Relaxed surfaces of InDy7I8Cl16 (P2)

Miller indices refer to the conventional cell with roughly a = 8.3 Å, b = 12.8 Å, c = 10.1 Å, beta = 92.4°. A slab's termination, or an adsorbate's site, needn't be the most stable one. Unless it was free, the lattice is the bulk crystal's, which may come from another functional.

A (101) slab (32 Cl, 14 Dy, 16 I and 2 In atoms), relaxed in r2SCAN+rVV10:
64
Lattice="12.7647 0 0 0 13.3674 0 0 0 25.223" pbc="T T F"
I 6.42 3.606 7.635
I 12.761 0.175 7.65
I 12.657 6.839 7.731
I 6.385 10.156 7.671
Cl 2.415 3.478 7.944
Cl 10.353 3.476 7.938
Cl 3.911 6.816 7.934
Cl 4.004 0.126 7.962
Cl 8.791 0.075 7.952
Cl 8.84 6.926 8.012
Cl 10.468 10.101 8
Cl 2.386 10.154 7.97
Dy 2.149 1.317 9.421
Dy 10.592 1.316 9.426
Dy 4.247 4.666 9.433
Dy 8.58 4.734 9.438
Dy 4.245 11.333 9.438
Dy 8.581 11.265 9.433
Dy 2.125 7.999 9.45
In 10.689 8.001 9.453
Cl 3.994 2.501 10.899
Cl 8.807 2.559 10.918
Cl 2.408 5.845 10.927
Cl 10.439 5.902 10.904
Cl 8.838 9.087 10.883
Cl 2.406 12.53 10.916
Cl 10.354 12.531 10.922
Cl 3.917 9.194 10.951
I 0 2.451 11.19
I 6.386 5.811 11.211
I 12.663 9.129 11.19
I 6.42 12.399 11.223
I 6.386 2.176 14.012
I 0 5.537 14.033
I 6.42 8.956 14
I 12.663 12.226 14.033
Cl 2.408 2.142 14.296
Cl 10.439 2.086 14.319
Cl 8.807 5.429 14.305
Cl 3.994 5.486 14.324
Cl 2.406 8.825 14.307
Cl 10.354 8.824 14.301
Cl 3.917 12.161 14.272
Cl 8.838 12.268 14.34
Dy 4.247 3.322 15.79
Dy 8.58 3.254 15.785
Dy 2.149 6.671 15.802
Dy 10.592 6.672 15.797
Dy 4.245 10.022 15.785
Dy 8.581 10.09 15.79
Dy 2.125 13.356 15.773
In 10.689 13.354 15.77
Cl 8.84 1.061 17.211
Cl 10.468 11.254 17.223
Cl 3.911 1.172 17.289
Cl 2.415 4.509 17.279
Cl 10.353 4.511 17.285
Cl 4.004 7.862 17.261
Cl 8.791 7.913 17.271
Cl 2.386 11.201 17.253
I 12.657 1.149 17.492
I 6.42 4.381 17.587
I 12.761 7.812 17.573
I 6.385 11.199 17.552
